Relaxed structures from a DFT study of these cases:
- bis(cyclopentadienyl)dimethylhafnium adsorbed on a full inhibitor layer of aniline (bound by aniline + OH* → C6H6N* + H2O; 4.2 per nm²) on amorphous HfO2 with 6.7 OH per nm²
- the reaction [C6H6N]* + HfCp2Me2 → Me* + [C6H6N]Hf(C5H5)2Me (HfCp2Me2 = bis(cyclopentadienyl)dimethylhafnium) at a full inhibitor layer of aniline (bound by aniline + OH* → C6H6N* + H2O; 4.2 per nm²) on amorphous HfO2 with 6.7 OH per nm²
- the reaction O-H* + HfCp2Me2 → O-Hf(C5H5)2Me* + CH4 (HfCp2Me2 = bis(cyclopentadienyl)dimethylhafnium) at a full inhibitor layer of aniline (bound by aniline + OH* → C6H6N* + H2O; 4.2 per nm²) on amorphous HfO2 with 6.7 OH per nm²
- the reaction O-H* + HfCp2Me2 → O-Hf(C5H5)Me2* + CpH (HfCp2Me2 = bis(cyclopentadienyl)dimethylhafnium) at a full inhibitor layer of aniline (bound by aniline + OH* → C6H6N* + H2O; 4.2 per nm²) on amorphous HfO2 with 6.7 OH per nm²
- bis(cyclopentadienyl)dimethylhafnium adsorbed on a full inhibitor layer of aniline (bound by aniline + OH* → C6H6N* + H2O; 4.2 per nm²), less one molecule per cell, on amorphous HfO2 with 6.7 OH per nm²
- the reaction [C6H5N]H* + HfCp2Me2 → [C6H5N]Hf(C5H5)2Me* + CH4 (HfCp2Me2 = bis(cyclopentadienyl)dimethylhafnium) at a full inhibitor layer of aniline (bound by aniline + OH* → C6H6N* + H2O; 4.2 per nm²), less one molecule per cell, on amorphous HfO2 with 6.7 OH per nm²
- the reaction O-H* + HfCp2Me2 → O-Hf(C5H5)2Me* + CH4 (HfCp2Me2 = bis(cyclopentadienyl)dimethylhafnium) at a full inhibitor layer of aniline (bound by aniline + OH* → C6H6N* + H2O; 4.2 per nm²), less one molecule per cell, on amorphous HfO2 with 6.7 OH per nm²
- the reaction O-H* + HfCp2Me2 → O-Hf(C5H5)Me2* + CpH (HfCp2Me2 = bis(cyclopentadienyl)dimethylhafnium) at a full inhibitor layer of aniline (bound by aniline + OH* → C6H6N* + H2O; 4.2 per nm²), less one molecule per cell, on amorphous HfO2 with 6.7 OH per nm²

They can include metastable forms and reference structures, such as a clean host or a free molecule. Learned potentials proposed many of the starting structures, and made any amorphous part.

A slab (C35H46Hf29N4O59), relaxed in r2SCAN+rVV10 with the first 49 atoms held:
173
Lattice="11.0452 0 0 -0.3012 10.8186 0 0 0 32.5" pbc="T T F"
H 3.936 6.808 6
O 4.147 7.473 6.655
H 0.503 1.544 7.021
H 2.618 3.776 7.005
O 1.034 0.885 7.479
O 1.971 3.436 7.627
H 6.892 8.544 7.691
O 1.544 9.102 7.869
O 9.528 8.735 8.066
Hf 3.057 7.979 8.209
H 4.377 10.627 8.22
O 2.018 6.307 8.3
O 4.565 9.685 8.312
O 6.901 8.257 8.61
Hf -0.088 9.996 8.559
O 10.165 4.413 8.75
Hf 2.333 1.742 8.914
O 4.261 1.958 8.916
Hf 1.026 4.792 8.981
H 6.879 6.044 8.958
O 9.872 0.572 9.287
O 6.962 5.309 9.578
O 7.571 2.533 9.751
Hf 8.725 8.243 9.782
O 1.72 0.124 9.932
Hf 5.617 9.168 10.042
O 1.548 3.061 10.13
Hf 8.717 4.309 10.109
O 3.958 7.954 10.117
Hf 5.618 2.347 10.356
O 9.403 6.454 10.389
O 10.53 9.066 10.431
O 5.564 0.263 10.567
Hf 8.797 1.012 10.78
O 7.66 9.826 10.836
O 0.983 5.385 10.872
O 5.046 4.194 10.951
O 6.887 7.56 10.973
O 9.74 2.813 11.216
Hf 6.206 5.764 11.69
O 1.466 8.172 11.661
Hf 0.733 10.249 11.7
Hf -0.152 6.857 11.828
Hf 0.517 3.438 11.92
O 7.726 4.499 11.956
O 4.279 2.079 12.061
O 6.846 1.814 12.203
Hf 3.387 7.977 12.179
O 5.192 9.052 12.168
O 9.967 0.181 12.257
O 1.002 1.506 12.381
O 4.147 6.13 12.375
O 10.299 5.041 12.616
O 2.784 10.189 12.551
Hf 5.158 0.309 12.653
Hf 4.033 3.945 12.761
O 9.387 8.1 12.762
Hf 7.366 8.713 12.761
O 2.06 4.115 13.198
O 5.793 4.373 13.541
O 6.73 6.895 13.468
O 6.647 10.467 13.546
Hf 7.44 3.163 13.607
O 0.419 9.898 13.741
O 0.355 6.909 13.931
Hf 10.71 1.037 13.995
O -0.088 3.129 14.224
O 8.794 1.705 14.302
O 2.994 8.14 14.255
O 4.372 0.246 14.537
Hf 10.304 5.156 14.589
O 3.848 3.032 14.7
Hf 10.091 8.581 14.729
Hf 2.245 10.129 14.747
O 8.353 4.654 14.799
O 7.968 8.776 14.81
O 6.43 2.011 15.013
O 1.532 1.188 15.083
Hf 1.859 3.206 15.07
Hf 7.843 0.141 15.216
H 5.676 4.711 15.227
Hf 7.378 6.561 15.335
O 9.592 10.529 15.417
Hf 1.926 6.96 15.484
O 9.431 6.801 15.628
O 1.01 5.03 15.693
O 0.942 8.61 15.931
Hf 4.743 1.669 15.983
O 5.896 5.202 16.05
O 6.358 0.157 16.644
O 3.349 6.377 16.683
H 5.393 7.524 16.782
N 6.398 7.689 16.802
N 3.082 10.73 16.8
O 2.868 3.162 16.937
H 7.716 2.777 17.045
H 3.893 10.131 16.971
H 0.401 10.766 17.152
H 6.069 10.423 17.449
H 2.37 2.927 17.731
Hf 4.367 4.938 17.708
H 8.888 7.998 17.726
H 0.566 4.255 17.75
N 5.187 2.709 17.912
C 2.671 0.024 18.027
C 6.762 8.311 17.962
C 1.274 0.014 18.067
C 7.621 2.474 18.084
H 9.709 2.072 18.351
C 8.109 8.41 18.363
H 4.403 2.454 18.518
H 6.826 5.17 18.451
H 4.746 8.764 18.551
C 6.352 2.456 18.675
H 0.226 7.56 18.658
C 8.732 2.086 18.82
C 0.352 4.047 18.789
C 5.793 8.858 18.828
N 5.969 5.491 18.897
H 2.823 7.976 19.078
C 3.367 0.143 19.239
H 4.451 0.184 19.224
O 3.191 5.005 19.231
H 9.785 5.516 19.217
C 0.61 0.024 19.285
H 10.272 10.813 19.283
H 1.798 2.425 19.38
C 1.002 3.111 19.63
C 10.447 4.739 19.567
C 0.717 7.547 19.621
C 8.437 8.928 19.605
C 2.09 7.798 19.849
H 9.476 8.949 19.904
C 6.244 2.146 20.032
C 6.139 9.374 20.069
C 8.609 1.732 20.16
C 6.202 5.692 20.251
H 7.954 4.453 20.363
Hf 1.663 5.401 20.42
C 1.307 0.063 20.484
C 2.692 0.152 20.454
H 5.27 2.203 20.511
H 4.525 6.963 20.485
C 7.463 9.395 20.478
H 9.482 1.434 20.725
H 5.359 9.734 20.73
C 7.364 1.792 20.767
C 0.472 3.246 20.925
C 10.537 4.26 20.892
C 7.294 5.11 20.914
C 0.096 7.346 20.884
C 5.345 6.496 21.004
H 10.1 7.121 21.055
C 2.32 7.723 21.235
H 0.778 0.037 21.43
H 3.258 0.208 21.378
H 7.734 9.771 21.456
H 9.967 4.617 21.732
H 3.259 7.864 21.74
H 7.258 1.56 21.82
H 0.779 2.687 21.794
C 1.089 7.438 21.873
H 2.993 3.751 22.257
C 7.492 5.318 22.272
C 2.511 4.728 22.389
C 5.56 6.716 22.354
H 3.277 5.417 22.749
H 8.309 4.817 22.78
H 0.948 7.297 22.934
H 4.885 7.357 22.913
C 6.635 6.128 23.008
H 1.767 4.613 23.185
H 6.796 6.288 24.066

A slab (C36H50Hf29N4O59), relaxed in r2SCAN+rVV10 with the first 49 atoms held:
178
Lattice="11.0452 0 0 -0.3012 10.8186 0 0 0 32.5" pbc="T T F"
H 3.936 6.808 6
O 4.147 7.473 6.655
H 0.503 1.544 7.021
H 2.618 3.776 7.005
O 1.034 0.885 7.479
O 1.971 3.436 7.627
H 6.892 8.544 7.691
O 1.544 9.102 7.869
O 9.528 8.735 8.066
Hf 3.057 7.979 8.209
H 4.377 10.627 8.22
O 2.018 6.307 8.3
O 4.565 9.685 8.312
O 6.901 8.257 8.61
Hf -0.088 9.996 8.559
O 10.165 4.413 8.75
Hf 2.333 1.742 8.914
O 4.261 1.958 8.916
Hf 1.026 4.792 8.981
H 6.879 6.044 8.958
O 9.872 0.572 9.287
O 6.962 5.309 9.578
O 7.571 2.533 9.751
Hf 8.725 8.243 9.782
O 1.72 0.124 9.932
Hf 5.617 9.168 10.042
O 1.548 3.061 10.13
Hf 8.717 4.309 10.109
O 3.958 7.954 10.117
Hf 5.618 2.347 10.356
O 9.403 6.454 10.389
O 10.53 9.066 10.431
O 5.564 0.263 10.567
Hf 8.797 1.012 10.78
O 7.66 9.826 10.836
O 0.983 5.385 10.872
O 5.046 4.194 10.951
O 6.887 7.56 10.973
O 9.74 2.813 11.216
Hf 6.206 5.764 11.69
O 1.466 8.172 11.661
Hf 0.733 10.249 11.7
Hf -0.152 6.857 11.828
Hf 0.517 3.438 11.92
O 7.726 4.499 11.956
O 4.279 2.079 12.061
O 6.846 1.814 12.203
Hf 3.387 7.977 12.179
O 5.192 9.052 12.168
O 9.971 0.185 12.243
O 1.015 1.503 12.373
O 4.145 6.127 12.372
O 10.288 5.041 12.605
O 2.792 10.17 12.557
Hf 5.176 0.315 12.654
Hf 4.033 3.948 12.771
O 9.379 8.105 12.755
Hf 7.347 8.7 12.771
O 2.061 4.097 13.203
O 6.722 6.89 13.472
Hf 7.426 3.168 13.605
O 5.787 4.382 13.567
O 6.65 10.462 13.572
O 0.427 9.892 13.719
O 0.372 6.896 13.918
Hf 10.707 1.045 13.972
O 10.953 3.122 14.201
O 8.785 1.717 14.321
O 2.985 8.113 14.282
O 4.357 0.281 14.516
Hf 10.296 5.143 14.574
O 3.839 3.066 14.746
Hf 10.085 8.582 14.698
Hf 2.241 10.126 14.729
O 8.331 4.659 14.821
O 7.923 8.735 14.831
O 6.407 2.012 14.994
O 1.518 1.175 15.103
Hf 1.846 3.196 15.088
Hf 7.857 0.14 15.242
H 5.6 4.833 15.321
O 9.598 10.521 15.32
Hf 7.417 6.565 15.366
Hf 1.861 6.974 15.501
O 9.461 6.794 15.565
O 0.983 5.002 15.682
O 0.903 8.64 15.91
Hf 4.745 1.668 15.986
O 5.821 5.333 16.138
O 6.363 0.214 16.667
H 7.649 3.225 16.65
H 4.038 10.057 16.741
O 3.16 6.305 16.815
N 3.181 10.615 16.754
O 2.819 3.104 16.993
H 9.26 8.854 17.02
N 6.934 7.533 17.164
H 0.614 10.546 17.544
H 6.126 10.518 17.489
H 6.136 7.098 17.625
C 7.707 3.172 17.727
Hf 4.219 4.914 17.744
C 8.533 9.291 17.683
N 5.287 2.795 17.849
H 2.305 2.859 17.779
H 9.791 3.663 17.787
H 0.423 5.76 17.76
C 7.339 8.59 17.928
H 10.077 0.146 18.144
C 2.686 10.568 18.08
H 8.907 6.151 18.298
C 8.907 3.431 18.376
C 8.879 10.421 18.411
C 1.321 10.544 18.363
C 6.554 2.912 18.473
C 0.007 6.389 18.536
H 4.638 2.45 18.562
H 6.556 5.49 18.824
C 9.749 6.568 18.832
H 4.648 10.615 18.948
N 5.611 5.801 19.037
H 1.382 7.978 18.955
C 6.557 9.048 19.012
H 0.677 3.348 19.096
H 5.637 8.529 19.244
C 3.588 10.556 19.151
H 1.882 2.082 19.439
O 3.166 4.653 19.379
C 8.414 0.016 19.489
C 0.831 7.189 19.487
C 0.89 10.474 19.682
C 8.986 3.443 19.764
C 6.963 10.116 19.798
C 1.121 2.733 19.891
C 6.654 2.866 19.865
H -0.17 10.451 19.891
H 1.604 6.595 19.98
C 9.631 7.436 19.996
H 8.702 0.883 20.064
H 3.633 7.201 20.137
H 0.351 2.083 20.298
H 9.911 3.693 20.258
C 5.568 6.279 20.332
H 8.696 7.745 20.442
C -0.181 7.783 20.409
H 5.768 2.68 20.452
C 7.852 3.137 20.503
C 3.151 10.45 20.462
H 6.352 10.411 20.645
C 1.792 10.411 20.735
H 7.538 5.599 20.847
C 4.458 7.001 20.81
H 4.202 1.981 21.071
Hf 2.383 4.087 21.068
C 6.664 6.132 21.201
H 0.055 8.406 21.257
H 3.877 10.419 21.266
H 10.637 5.477 21.495
H 7.889 3.133 21.587
H 1.437 10.353 21.758
C 3.82 2.608 21.877
C 4.467 7.555 22.084
C 0.384 5.147 22.152
H 1.726 6.921 22.204
H 4.665 3.114 22.363
H 3.612 8.137 22.411
C 1.515 5.913 22.52
C 6.657 6.678 22.473
H 3.377 1.932 22.612
H 10.823 3.08 22.713
C 0.48 3.895 22.804
C 5.555 7.395 22.933
H 7.529 6.553 23.106
C 2.316 5.128 23.382
C 1.664 3.889 23.568
H 3.264 5.425 23.808
H 5.553 7.833 23.923
H 2.031 3.07 24.166

A slab (C31H44Hf29N4O59), relaxed in r2SCAN+rVV10 with the first 49 atoms held:
167
Lattice="11.0452 0 0 -0.3012 10.8186 0 0 0 32.5" pbc="T T F"
H 3.936 6.808 6
O 4.147 7.473 6.655
H 0.503 1.544 7.021
H 2.618 3.776 7.005
O 1.034 0.885 7.479
O 1.971 3.436 7.627
H 6.892 8.544 7.691
O 1.544 9.102 7.869
O 9.528 8.735 8.066
Hf 3.057 7.979 8.209
H 4.377 10.627 8.22
O 2.018 6.307 8.3
O 4.565 9.685 8.312
O 6.901 8.257 8.61
Hf -0.088 9.996 8.559
O 10.165 4.413 8.75
Hf 2.333 1.742 8.914
O 4.261 1.958 8.916
Hf 1.026 4.792 8.981
H 6.879 6.044 8.958
O 9.872 0.572 9.287
O 6.962 5.309 9.578
O 7.571 2.533 9.751
Hf 8.725 8.243 9.782
O 1.72 0.124 9.932
Hf 5.617 9.168 10.042
O 1.548 3.061 10.13
Hf 8.717 4.309 10.109
O 3.958 7.954 10.117
Hf 5.618 2.347 10.356
O 9.403 6.454 10.389
O 10.53 9.066 10.431
O 5.564 0.263 10.567
Hf 8.797 1.012 10.78
O 7.66 9.826 10.836
O 0.983 5.385 10.872
O 5.046 4.194 10.951
O 6.887 7.56 10.973
O 9.74 2.813 11.216
Hf 6.206 5.764 11.69
O 1.466 8.172 11.661
Hf 0.733 10.249 11.7
Hf -0.152 6.857 11.828
Hf 0.517 3.438 11.92
O 7.726 4.499 11.956
O 4.279 2.079 12.061
O 6.846 1.814 12.203
Hf 3.387 7.977 12.179
O 5.192 9.052 12.168
O 9.972 0.178 12.249
O 1.008 1.503 12.372
O 4.143 6.127 12.373
O 10.294 5.038 12.608
O 2.785 10.183 12.56
Hf 5.167 0.309 12.65
Hf 4.035 3.946 12.769
O 9.389 8.102 12.768
Hf 7.362 8.7 12.767
O 2.063 4.105 13.205
O 6.724 6.895 13.469
O 6.651 10.463 13.543
Hf 7.437 3.166 13.603
O 5.792 4.38 13.554
O 0.421 9.893 13.735
O 0.373 6.897 13.92
Hf 10.714 1.036 13.981
O -0.083 3.118 14.209
O 8.797 1.713 14.286
O 2.992 8.132 14.266
O 4.38 0.251 14.53
Hf 10.309 5.142 14.581
O 3.851 3.057 14.741
Hf 10.084 8.595 14.734
Hf 2.248 10.129 14.742
O 8.352 4.638 14.826
O 7.953 8.766 14.821
O 6.433 2.006 15
O 1.537 1.178 15.078
Hf 1.851 3.201 15.085
Hf 7.857 0.146 15.204
H 5.611 4.812 15.247
Hf 7.419 6.536 15.35
O 9.593 10.538 15.394
Hf 1.879 6.973 15.47
O 9.464 6.788 15.58
O 0.983 5.008 15.703
O 0.93 8.635 15.93
Hf 4.762 1.661 15.982
O 5.84 5.286 16.079
O 6.426 0.192 16.679
O 3.225 6.327 16.725
N 3.159 10.682 16.792
H 3.968 10.067 16.904
O 2.811 3.086 16.969
H 7.709 3.153 16.962
N 6.864 7.553 17.067
H 0.89 0.432 17.309
H 5.922 7.302 17.353
H 9.471 7.998 17.548
H 6.226 10.5 17.507
Hf 4.24 4.9 17.673
H 2.327 2.839 17.771
N 5.218 2.752 17.87
C 7.657 2.963 18.029
C 7.404 8.401 18.002
C 2.869 0.046 18.064
H 0.286 6.032 18.058
C 1.517 0.384 18.192
C 8.787 8.577 18.155
H 9.772 3.149 18.346
H 4.48 2.439 18.507
C 6.412 2.738 18.627
H 6.587 5.481 18.677
C 8.805 2.971 18.813
H 1.887 8.067 18.806
H 5.498 8.902 18.837
N 5.639 5.759 18.924
C 6.564 9.093 18.899
C 0.325 6.492 19.037
H 4.402 10.556 19.147
O 3.099 4.737 19.244
C 9.29 9.359 19.182
C 3.343 10.773 19.228
H 10.362 9.404 19.308
C 0.971 0.61 19.449
C 1.187 7.539 19.439
H 10.967 0.873 19.524
H 3.773 7.407 19.821
C 7.076 9.886 19.915
C 6.345 2.54 20.01
C 5.639 6.389 20.147
C 8.451 10.028 20.065
C 8.733 2.757 20.186
H 9.856 5.322 20.173
C 10.597 6.106 20.158
H 0.526 3.049 20.291
C 3.081 0.154 20.481
H 5.373 2.405 20.475
C 4.574 7.221 20.532
C 1.736 0.475 20.6
Hf 1.949 5.47 20.637
H 6.398 10.374 20.606
H 7.565 5.643 20.741
C 7.495 2.549 20.779
H 9.629 2.757 20.788
C 0.946 7.795 20.813
H 8.858 10.628 20.869
C 6.735 6.284 21.022
C 0.95 3.584 21.141
C -0.067 6.918 21.25
H 3.706 0.072 21.364
H 1.45 8.536 21.414
H 1.761 2.964 21.541
H 1.291 0.638 21.573
C 4.627 7.942 21.718
H 7.424 2.398 21.85
H 0.188 3.685 21.919
H 3.8 8.593 21.976
C 6.77 6.996 22.207
H 10.594 6.849 22.257
C 5.716 7.834 22.569
C 2.754 5.603 22.712
H 3.755 5.154 22.764
H 7.634 6.904 22.856
H 2.834 6.592 23.168
H 2.096 5.002 23.353
H 5.75 8.393 23.496

A slab (C24H34Hf28N4O59), relaxed in r2SCAN+rVV10 with the first 49 atoms held:
149
Lattice="11.0452 0 0 -0.3012 10.8186 0 0 0 30" pbc="T T F"
H 3.936 6.808 6
O 4.147 7.473 6.655
H 0.503 1.544 7.021
H 2.618 3.776 7.005
O 1.034 0.885 7.479
O 1.971 3.436 7.627
H 6.892 8.544 7.691
O 1.544 9.102 7.87
O 9.528 8.735 8.066
Hf 3.057 7.979 8.209
H 4.377 10.627 8.22
O 2.018 6.307 8.3
O 4.565 9.685 8.312
O 6.901 8.257 8.61
Hf -0.088 9.996 8.559
O 10.165 4.413 8.75
Hf 2.333 1.742 8.914
O 4.261 1.958 8.916
Hf 1.026 4.792 8.981
H 6.879 6.044 8.958
O 9.872 0.572 9.287
O 6.962 5.309 9.578
O 7.571 2.533 9.751
Hf 8.725 8.243 9.782
O 1.72 0.124 9.932
Hf 5.617 9.168 10.042
O 1.548 3.061 10.13
Hf 8.717 4.309 10.109
O 3.958 7.954 10.117
Hf 5.618 2.347 10.356
O 9.403 6.454 10.389
O 10.53 9.066 10.431
O 5.564 0.263 10.567
Hf 8.797 1.012 10.78
O 7.66 9.826 10.836
O 0.983 5.385 10.872
O 5.046 4.194 10.951
O 6.887 7.56 10.973
O 9.74 2.813 11.216
Hf 6.206 5.764 11.69
O 1.466 8.172 11.661
Hf 0.733 10.249 11.7
Hf -0.152 6.857 11.828
Hf 0.517 3.438 11.92
O 7.726 4.499 11.956
O 4.279 2.079 12.061
O 6.846 1.814 12.203
Hf 3.387 7.977 12.179
O 5.192 9.052 12.168
O 9.965 0.186 12.264
O 1 1.493 12.352
O 4.178 6.126 12.354
Hf 5.155 0.297 12.647
O 10.283 5.037 12.592
O 2.79 10.193 12.555
Hf 4.045 3.952 12.818
O 9.397 8.11 12.803
Hf 7.372 8.69 12.761
O 2.07 4.026 13.145
O 6.75 6.887 13.478
O 6.701 10.459 13.513
Hf 7.481 3.155 13.567
O 5.809 4.337 13.614
O 0.437 9.911 13.729
O 0.385 6.869 13.906
Hf 10.777 1.07 13.987
O -0.05 3.155 14.208
O 2.988 8.111 14.241
O 8.852 1.756 14.302
O 4.46 0.042 14.565
Hf 10.245 5.149 14.576
O 3.873 2.813 14.789
O 8.293 4.706 14.82
Hf 10.142 8.617 14.752
Hf 2.23 10.091 14.773
O 7.918 8.744 14.897
O 6.495 1.91 14.955
H 5.717 4.953 14.988
O 1.58 1.225 15.078
Hf 1.875 3.356 15.098
Hf 7.896 0.16 15.175
O 3.185 5.209 15.174
Hf 7.482 6.659 15.388
Hf 1.899 6.826 15.365
O 9.613 10.538 15.375
O 9.496 6.828 15.6
O 0.755 5.035 15.828
Hf 4.85 1.504 15.919
O 5.828 5.392 15.91
O 0.948 8.622 15.864
H 7.614 3.476 16.62
O 6.524 0.167 16.724
N 3.122 10.676 16.854
Hf 4.15 4.904 16.964
H 3.869 10.004 17.046
O 2.619 3.421 17.115
O 3.048 6.754 17.127
H 0.924 0.724 17.255
N 6.939 7.349 17.318
H 9.455 8.218 17.491
H 6.289 10.417 17.512
N 5.206 2.927 17.661
C 7.622 3.354 17.692
H 6.035 7.035 17.658
H 2.219 2.997 17.885
H 9.705 3.817 17.862
H 2.945 7.222 17.966
C 2.848 0.246 18.08
C 1.541 0.752 18.144
C 7.407 8.352 18.134
C 8.75 8.768 18.103
H 4.51 2.656 18.358
C 6.434 3.043 18.36
C 8.799 3.552 18.401
C 9.202 9.8 18.909
H 10.248 10.075 18.86
N 4.47 5.409 18.982
C 6.554 9.015 19.046
H 5.524 8.677 19.132
H 4.306 10.642 19.244
C 3.601 0.23 19.266
C 1.047 1.29 19.329
H 0.033 1.678 19.345
H 5.362 5.028 19.297
H 1.912 6.099 19.338
C 6.469 2.911 19.755
C 8.824 3.441 19.788
C 8.345 10.459 19.786
C 7.02 10.042 19.858
C 3.975 6.267 19.952
C 2.607 6.602 20.003
H 5.554 2.667 20.286
H 9.739 3.619 20.339
H 9.003 0.454 20.405
C 3.093 0.747 20.449
C 1.818 1.304 20.487
C 7.651 3.111 20.457
H 6.337 10.526 20.549
H 5.873 6.585 20.913
C 4.817 6.838 20.923
C 2.128 7.519 20.931
H 1.072 7.766 20.933
H 3.701 0.717 21.345
H 1.426 1.722 21.406
H 7.65 3.015 21.537
C 4.326 7.735 21.858
C 2.982 8.1 21.86
H 5.005 8.163 22.586
H 2.604 8.813 22.581

A slab (C36H50Hf29N4O59), relaxed in r2SCAN+rVV10 with the first 49 atoms held:
178
Lattice="11.0452 0 0 -0.3012 10.8186 0 0 0 32.5" pbc="T T F"
H 3.936 6.808 6
O 4.147 7.473 6.655
H 0.503 1.544 7.021
H 2.618 3.776 7.005
O 1.034 0.885 7.479
O 1.971 3.436 7.627
H 6.892 8.544 7.691
O 1.544 9.102 7.869
O 9.528 8.735 8.066
Hf 3.057 7.979 8.209
H 4.377 10.627 8.22
O 2.018 6.307 8.3
O 4.565 9.685 8.312
O 6.901 8.257 8.61
Hf -0.088 9.996 8.559
O 10.165 4.413 8.75
Hf 2.333 1.742 8.914
O 4.261 1.958 8.916
Hf 1.026 4.792 8.981
H 6.879 6.044 8.958
O 9.872 0.572 9.287
O 6.962 5.309 9.578
O 7.571 2.533 9.751
Hf 8.725 8.243 9.782
O 1.72 0.124 9.932
Hf 5.617 9.168 10.042
O 1.548 3.061 10.13
Hf 8.717 4.309 10.109
O 3.958 7.954 10.117
Hf 5.618 2.347 10.356
O 9.403 6.454 10.389
O 10.53 9.066 10.431
O 5.564 0.263 10.567
Hf 8.797 1.012 10.78
O 7.66 9.826 10.836
O 0.983 5.385 10.872
O 5.046 4.194 10.951
O 6.887 7.56 10.973
O 9.74 2.813 11.216
Hf 6.206 5.764 11.69
O 1.466 8.172 11.661
Hf 0.733 10.249 11.7
Hf -0.152 6.857 11.828
Hf 0.517 3.438 11.92
O 7.726 4.499 11.956
O 4.279 2.079 12.061
O 6.846 1.814 12.203
Hf 3.387 7.977 12.179
O 5.192 9.052 12.168
O 9.975 0.192 12.263
O 1.008 1.505 12.378
O 4.166 6.131 12.354
Hf 5.165 0.307 12.647
O 10.299 5.042 12.613
O 2.777 10.177 12.552
Hf 7.382 8.707 12.75
Hf 4.026 3.947 12.784
O 9.411 8.094 12.803
O 2.053 4.103 13.179
O 6.73 6.909 13.459
O 6.704 10.471 13.501
Hf 7.441 3.168 13.596
O 5.775 4.363 13.597
O 0.428 9.908 13.739
O 0.405 6.853 13.946
Hf 10.766 1.075 14.011
O -0.037 3.161 14.235
O 8.838 1.772 14.284
O 3.001 8.094 14.253
O 4.406 0.121 14.531
O 3.841 2.802 14.622
Hf 10.255 5.141 14.605
O 8.276 4.767 14.732
Hf 10.139 8.602 14.76
Hf 2.226 10.099 14.758
O 7.938 8.745 14.854
O 6.462 1.912 14.984
H 5.591 5.034 15.026
O 1.565 1.219 15.12
Hf 1.898 3.361 15.105
Hf 7.863 0.187 15.175
Hf 7.459 6.676 15.333
O 3.187 5.144 15.407
Hf 1.938 6.838 15.407
O 9.595 10.528 15.385
O 9.48 6.828 15.642
Hf 4.729 1.594 15.896
O 0.776 5.021 15.895
O 5.758 5.503 15.906
O 0.959 8.597 15.888
O 6 10.707 16.499
N 3.119 10.665 16.809
H 3.959 10.09 16.903
O 3.003 3.086 17.025
O 3.24 6.89 17.14
Hf 4.203 4.944 17.159
N 6.745 7.511 17.175
H 5.729 7.583 17.173
H 9.91 4.57 17.348
H 6.139 10.162 17.286
H 7.485 5.012 17.45
H 0.497 10.618 17.427
H 10.751 2.224 17.49
N 5.544 3.087 17.505
C 9.22 3.744 17.497
C 7.853 3.999 17.545
C 9.703 2.452 17.63
C 6.945 2.963 17.735
H 2.593 2.772 17.842
H 9.309 7.585 17.901
C 8.824 1.445 18.026
H 3.132 7.323 17.991
C 2.839 0 18.084
C 7.472 1.73 18.138
H 1.065 6.113 18.245
C 7.271 8.233 18.207
H 9.182 0.451 18.272
H 5.08 2.662 18.313
C 1.149 10.793 18.275
H 6.801 0.97 18.51
C 8.647 8.183 18.517
H 0.819 3.986 18.646
H 1.285 2.281 18.87
H 5.373 8.982 18.887
H 4.735 0.218 19.083
H 2.157 8.469 19.069
C 6.447 8.994 19.064
C 3.656 0.203 19.211
C 0.999 6.558 19.226
N 3.94 5.189 19.33
C 1.093 3.224 19.369
C 0.92 0.145 19.547
C 9.137 8.817 19.643
H 10.89 0.145 19.674
H 6.122 6.662 19.732
C 1.589 7.764 19.654
H 1.98 3.532 19.916
C 5.167 4.756 19.912
H 10.19 8.72 19.869
H 0.265 3.043 20.05
C 6.246 5.641 20.062
C 6.953 9.629 20.19
H 4.567 2.717 20.263
H 10.736 5.114 20.304
C 0.285 6.012 20.319
C 5.375 3.435 20.369
C 3.114 0.364 20.479
C 8.306 9.55 20.493
H 4.18 8.393 20.576
C 1.736 0.346 20.653
C 7.44 5.253 20.665
H 8.237 5.983 20.761
H 6.271 10.158 20.85
C 6.563 3.044 20.958
Hf 2.777 5.977 20.982
C 1.233 7.965 21.013
C 7.607 3.955 21.126
H 3.775 0.497 21.33
H 6.682 2.018 21.294
C 0.404 6.902 21.404
C 4.11 7.735 21.446
H 8.705 10.029 21.379
H 1.304 0.486 21.637
H 8.534 3.645 21.594
H 1.535 8.797 21.623
H 5.122 7.415 21.709
H 3.143 2.934 21.767
C 3.037 3.855 22.316
H 3.741 8.353 22.271
H -0.063 6.779 22.366
H 0.828 4.014 22.536
H 5.137 4.548 22.618
C 1.808 4.422 22.728
C 4.081 4.693 22.773
C 2.1 5.601 23.453
C 3.496 5.77 23.467
H 1.386 6.264 23.914
H 4.031 6.587 23.924
